Relaxed structures from a DFT study of the aqueous oxidation of the Si-H bond of Si(OSiH3)(SiH3)2-H (a cluster model of silicon's native oxide) by H2O2; 3 further explicit waters, multistep oxidation

They can include metastable forms and fragments. Learned potentials proposed many of the starting structures.

The reactants' complex (18 H, 6 O and 4 Si atoms, singlet), relaxed in B3LYP-D4 in a continuum of water:
28
pbc="F F F"
Si -1.365 2.44 -1.458
O -0.061 1.503 -1.024
Si 1.309 1.718 -0.078
Si 0.847 1.103 2.144
Si 3.06 0.453 -1.003
H 1.664 3.165 -0.121
O -2.492 -0.356 0.881
O -2.992 -1.066 -0.273
O -0.605 -1.169 -1.594
O 0.58 -2.782 0.306
O -1.338 -2.386 2.213
H -2.081 2.896 -0.245
H -0.886 3.616 -2.223
H -2.244 1.599 -2.297
H 1.95 1.593 3.014
H -0.432 1.707 2.603
H 0.762 -0.372 2.274
H 2.779 -0.999 -0.868
H 3.243 0.777 -2.443
H 4.315 0.767 -0.271
H -2.103 -1.093 1.431
H -2.186 -1.133 -0.846
H -0.546 -1.384 -2.538
H -0.336 -0.229 -1.514
H 1.432 -2.387 0.547
H 0.233 -2.207 -0.416
H -0.613 -2.592 1.568
H -1.896 -3.178 2.23

The products' complex (18 H, 6 O and 4 Si atoms, singlet), relaxed in B3LYP-D4 in a continuum of water:
28
pbc="F F F"
Si -1.06 -1.958 1.267
O 0.129 -1.052 0.561
Si 1.073 0.303 0.734
Si 1.146 0.946 2.997
Si 3.152 -0.245 -0.222
H 0.462 1.579 -1.068
O -0.448 -1.151 -2.487
O 0.371 1.57 -0.069
O 0.531 1.382 -2.709
O -2.948 -0.345 -1.733
O -2.411 1.65 0.08
H -2.159 -1.081 1.738
H -1.566 -2.908 0.252
H -0.496 -2.699 2.42
H 2.005 2.148 3.16
H 1.702 -0.154 3.829
H -0.223 1.263 3.486
H 3.811 -1.311 0.579
H 2.968 -0.743 -1.612
H 4.049 0.941 -0.255
H -0.039 -1.417 -1.647
H -1.427 1.676 0.088
H 0.228 0.437 -2.751
H 1.439 1.377 -3.051
H -1.374 -0.907 -2.23
H -2.799 0.355 -1.047
H -2.658 1.379 0.977
H -3.46 -1.034 -1.285

An intermediate (18 H, 6 O and 4 Si atoms, singlet), relaxed in B3LYP-D4 in a continuum of water:
28
pbc="F F F"
Si -0.853 -3.055 -0.619
O -0.501 -1.459 -0.604
Si -0.691 0.026 0.451
Si -2.679 -0.62 1.537
Si 1.373 -0.496 1.479
H -0.857 0.857 -0.778
O -1.753 2.499 1.159
O -0.592 1.657 1.421
O 1.236 -0.537 -2.44
O 1.388 2.908 0.186
O 1.989 1.815 -1.979
H -2.297 -3.291 -0.889
H -0.062 -3.701 -1.7
H -0.515 -3.715 0.67
H -2.705 -2.093 1.775
H -3.897 -0.316 0.732
H -2.848 0.037 2.862
H 1.279 -1.861 2.072
H 2.465 -0.553 0.466
H 1.834 0.415 2.564
H -1.692 2.671 0.199
H 0.657 2.471 0.72
H 0.591 -0.927 -1.787
H 2.009 -1.125 -2.425
H 2.156 2.971 0.776
H 1.712 2.231 -1.044
H 1.604 2.368 -2.681
H 1.649 0.828 -2.121
